Relaxed structures from a DFT study of the Al adatom on Al-terminated θ-CuAl2(110)

They can include metastable forms and reference structures, such as a clean host or a free molecule. Learned potentials proposed many of the starting structures, and made any amorphous part.

The clean face (10 Al and 4 Cu atoms), relaxed in r2SCAN with the first 6 atoms held:
14
Lattice="4.7993 0 0 2.3997 4.2438 0 0 0 23" pbc="T T F"
Al 4.799 0.77 6.5
Al 4.799 3.473 6.5
Al 2.4 2.122 7.851
Cu 1.2 0 8.622
Cu 3.599 0 8.622
Al 4.799 2.122 9.392
Al 2.415 0.729 10.717
Al 2.385 3.515 10.717
Al 4.799 2.122 12.096
Cu 1.2 0 12.815
Cu 2.4 2.122 12.807
Al 3.599 0 13.592
Al 1.172 1.433 14.942
Al 3.627 2.811 14.942

A slab (70 Al and 28 Cu atoms), relaxed in r2SCAN with the first 42 atoms held:
98
Lattice="9.5986 -8.4877 0 11.9983 4.2438 0 0 0 23" pbc="T T F"
Al 9.599 -7.717 6.5
Al 9.599 -5.014 6.5
Al 14.398 -5.014 6.5
Al 19.197 -5.014 6.5
Al 7.199 -3.473 6.5
Al 11.998 -3.473 6.5
Al 16.798 -3.473 6.5
Al 2.4 -0.77 6.5
Al 7.199 -0.77 6.5
Al 11.998 -0.77 6.5
Al 16.798 -0.77 6.5
Al 4.799 0.77 6.5
Al 9.599 0.77 6.5
Al 14.398 0.77 6.5
Al 7.199 -6.366 7.851
Al 11.998 -6.366 7.851
Al 4.799 -2.122 7.851
Al 9.599 -2.122 7.851
Al 14.398 -2.122 7.851
Al 7.199 2.122 7.851
Al 11.998 2.122 7.851
Cu 5.999 -4.244 8.622
Cu 8.399 -4.244 8.622
Cu 10.798 -4.244 8.622
Cu 13.198 -4.244 8.622
Cu 15.598 -4.244 8.622
Cu 17.997 -4.244 8.622
Cu 20.397 -4.244 8.622
Cu 1.2 0 8.622
Cu 3.599 0 8.622
Cu 5.999 0 8.622
Cu 8.399 0 8.622
Cu 10.798 0 8.622
Cu 13.198 0 8.622
Cu 15.598 0 8.622
Al 9.599 -6.366 9.392
Al 14.398 -6.366 9.392
Al 2.4 -2.122 9.392
Al 7.199 -2.122 9.392
Al 11.998 -2.122 9.392
Al 16.798 -2.122 9.392
Al 9.599 2.122 9.392
Al 7.188 -4.973 10.716
Al 11.987 -4.973 10.716
Al 16.787 -4.973 10.716
Al 4.81 -3.515 10.716
Al 9.61 -3.515 10.716
Al 14.409 -3.515 10.716
Al 19.208 -3.515 10.716
Al 4.788 -0.729 10.716
Al 9.588 -0.729 10.716
Al 14.387 -0.729 10.716
Al 2.411 0.729 10.716
Al 7.21 0.729 10.716
Al 12.009 0.729 10.716
Al 11.987 3.515 10.716
Al 9.599 -6.366 12.095
Al 14.398 -6.366 12.095
Al 2.4 -2.122 12.095
Al 7.199 -2.122 12.095
Al 11.998 -2.122 12.095
Al 16.798 -2.122 12.095
Al 9.599 2.122 12.095
Cu 7.199 -6.366 12.809
Cu 11.998 -6.366 12.809
Cu 8.399 -4.244 12.815
Cu 13.198 -4.244 12.815
Cu 17.997 -4.244 12.815
Cu 4.799 -2.122 12.809
Cu 9.599 -2.122 12.809
Cu 14.398 -2.122 12.809
Cu 1.2 0 12.815
Cu 5.999 0 12.815
Cu 10.798 0 12.815
Cu 15.598 0 12.815
Cu 7.199 2.122 12.809
Cu 11.998 2.122 12.809
Al 5.999 -4.244 13.595
Al 10.798 -4.244 13.595
Al 15.598 -4.244 13.595
Al 20.397 -4.244 13.595
Al 3.599 0 13.595
Al 8.399 0 13.595
Al 13.198 0 13.595
Al 10.774 -7.057 14.949
Al 8.423 -5.674 14.949
Al 13.222 -5.674 14.949
Al 3.575 -2.813 14.949
Al 8.375 -2.813 14.949
Al 13.174 -2.813 14.949
Al 17.973 -2.813 14.949
Al 6.023 -1.431 14.949
Al 10.823 -1.431 14.949
Al 15.622 -1.431 14.949
Al 5.975 1.431 14.949
Al 10.774 1.431 14.949
Al 8.423 2.813 14.949
Al 13.222 2.813 14.949

A slab (71 Al and 28 Cu atoms), relaxed in r2SCAN with the first 42 atoms held:
99
Lattice="9.5986 -8.4877 0 11.9983 4.2438 0 0 0 23" pbc="T T F"
Al 9.599 -7.717 6.5
Al 9.599 -5.014 6.5
Al 14.398 -5.014 6.5
Al 19.197 -5.014 6.5
Al 7.199 -3.473 6.5
Al 11.998 -3.473 6.5
Al 16.798 -3.473 6.5
Al 2.4 -0.77 6.5
Al 7.199 -0.77 6.5
Al 11.998 -0.77 6.5
Al 16.798 -0.77 6.5
Al 4.799 0.77 6.5
Al 9.599 0.77 6.5
Al 14.398 0.77 6.5
Al 7.199 -6.366 7.851
Al 11.998 -6.366 7.851
Al 4.799 -2.122 7.851
Al 9.599 -2.122 7.851
Al 14.398 -2.122 7.851
Al 7.199 2.122 7.851
Al 11.998 2.122 7.851
Cu 5.999 -4.244 8.622
Cu 8.399 -4.244 8.622
Cu 10.798 -4.244 8.622
Cu 13.198 -4.244 8.622
Cu 15.598 -4.244 8.622
Cu 17.997 -4.244 8.622
Cu 20.397 -4.244 8.622
Cu 1.2 0 8.622
Cu 3.599 0 8.622
Cu 5.999 0 8.622
Cu 8.399 0 8.622
Cu 10.798 0 8.622
Cu 13.198 0 8.622
Cu 15.598 0 8.622
Al 9.599 -6.366 9.392
Al 14.398 -6.366 9.392
Al 2.4 -2.122 9.392
Al 7.199 -2.122 9.392
Al 11.998 -2.122 9.392
Al 16.798 -2.122 9.392
Al 9.599 2.122 9.392
Al 7.193 -4.967 10.727
Al 11.986 -4.963 10.717
Al 16.787 -4.978 10.716
Al 4.812 -3.525 10.717
Al 9.605 -3.52 10.727
Al 14.406 -3.514 10.714
Al 19.204 -3.513 10.715
Al 4.803 -0.746 10.716
Al 9.592 -0.731 10.714
Al 14.391 -0.73 10.714
Al 2.396 0.746 10.716
Al 7.217 0.727 10.721
Al 12.009 0.733 10.716
Al 11.981 3.517 10.721
Al 9.589 -6.351 12.072
Al 14.417 -6.322 12.08
Al 7.209 -2.136 12.072
Al 11.999 -2.119 12.092
Al 16.797 -2.124 12.092
Al 9.598 2.122 12.096
Al 14.378 2.078 12.08
Cu 11.978 -6.339 12.82
Cu 13.202 -4.235 12.809
Cu 17.988 -4.244 12.814
Cu 4.819 -2.149 12.821
Cu 9.596 -2.116 12.811
Cu 14.398 -2.122 12.815
Cu 19.2 -2.127 12.81
Cu 1.162 0.01 12.823
Cu 6.037 -0.01 12.823
Cu 10.808 0.001 12.814
Cu 15.594 -0.008 12.809
Cu 7.204 2.122 12.82
Cu 11.993 2.122 12.82
Cu 8.399 -4.243 12.868
Al 3.6 0 13.264
Al 5.994 -4.265 13.588
Al 10.803 -4.223 13.589
Al 15.601 -4.231 13.611
Al 20.376 -4.249 13.6
Al 8.419 0.005 13.6
Al 13.194 -0.013 13.611
Al 8.481 -5.747 14.935
Al 13.242 -5.645 14.948
Al 3.556 -2.843 14.948
Al 8.318 -2.74 14.936
Al 10.858 -7.108 15.011
Al 13.173 -2.825 14.96
Al 17.981 -2.808 14.954
Al 5.941 -1.38 15.011
Al 10.815 -1.435 14.954
Al 15.623 -1.418 14.96
Al 5.965 1.442 14.955
Al 10.77 1.416 14.963
Al 8.427 2.828 14.964
Al 13.233 2.803 14.955
Al 3.6 -0.001 15.897

A slab (71 Al and 28 Cu atoms), relaxed in r2SCAN with the first 42 atoms held:
99
Lattice="9.5986 -8.4877 0 11.9983 4.2438 0 0 0 23" pbc="T T F"
Al 9.599 -7.717 6.5
Al 9.599 -5.014 6.5
Al 14.398 -5.014 6.5
Al 19.197 -5.014 6.5
Al 7.199 -3.473 6.5
Al 11.998 -3.473 6.5
Al 16.798 -3.473 6.5
Al 2.4 -0.77 6.5
Al 7.199 -0.77 6.5
Al 11.998 -0.77 6.5
Al 16.798 -0.77 6.5
Al 4.799 0.77 6.5
Al 9.599 0.77 6.5
Al 14.398 0.77 6.5
Al 7.199 -6.366 7.851
Al 11.998 -6.366 7.851
Al 4.799 -2.122 7.851
Al 9.599 -2.122 7.851
Al 14.398 -2.122 7.851
Al 7.199 2.122 7.851
Al 11.998 2.122 7.851
Cu 5.999 -4.244 8.622
Cu 8.399 -4.244 8.622
Cu 10.798 -4.244 8.622
Cu 13.198 -4.244 8.622
Cu 15.598 -4.244 8.622
Cu 17.997 -4.244 8.622
Cu 20.397 -4.244 8.622
Cu 1.2 0 8.622
Cu 3.599 0 8.622
Cu 5.999 0 8.622
Cu 8.399 0 8.622
Cu 10.798 0 8.622
Cu 13.198 0 8.622
Cu 15.598 0 8.622
Al 9.599 -6.366 9.392
Al 14.398 -6.366 9.392
Al 2.4 -2.122 9.392
Al 7.199 -2.122 9.392
Al 11.998 -2.122 9.392
Al 16.798 -2.122 9.392
Al 9.599 2.122 9.392
Al 7.202 -4.989 10.716
Al 11.991 -4.975 10.714
Al 16.79 -4.974 10.714
Al 4.795 -3.498 10.716
Al 9.616 -3.517 10.721
Al 14.409 -3.51 10.716
Al 19.209 -3.525 10.717
Al 4.787 -0.719 10.717
Al 9.588 -0.734 10.716
Al 14.38 -0.727 10.721
Al 2.406 0.724 10.727
Al 7.206 0.73 10.714
Al 12.005 0.732 10.714
Al 11.992 3.52 10.727
Al 9.608 -6.38 12.072
Al 14.398 -6.363 12.092
Al 16.777 -2.166 12.08
Al 2.389 -2.107 12.072
Al 7.218 -2.078 12.08
Al 11.998 -2.122 12.096
Al 9.598 2.12 12.092
Cu 11.995 -6.36 12.811
Cu 8.436 -4.253 12.822
Cu 17.993 -4.252 12.809
Cu 13.206 -4.243 12.814
Cu 4.779 -2.095 12.821
Cu 9.603 -2.122 12.82
Cu 14.392 -2.122 12.82
Cu 19.216 -2.149 12.82
Cu 6.002 0.009 12.809
Cu 10.789 -0.001 12.814
Cu 15.56 0.009 12.823
Cu 7.199 2.122 12.815
Cu 12.001 2.116 12.811
Cu 1.199 0 12.867
Al 5.999 -4.244 13.264
Al 15.594 -4.257 13.611
Al 20.392 -4.264 13.589
Al 10.818 -4.238 13.599
Al 3.603 0.021 13.589
Al 8.402 0.013 13.611
Al 13.177 -0.005 13.599
Al 10.717 -6.986 14.936
Al 17.953 -2.843 14.948
Al 6.042 -1.402 14.947
Al 13.278 2.742 14.936
Al 13.214 -5.679 14.954
Al 8.34 -5.624 15.011
Al 3.656 -2.864 15.011
Al 8.363 -2.803 14.955
Al 13.169 -2.828 14.964
Al 10.826 -1.416 14.963
Al 15.631 -1.441 14.955
Al 5.973 1.42 14.959
Al 10.78 1.436 14.954
Al 8.424 2.825 14.96
Al 5.996 -4.246 15.898
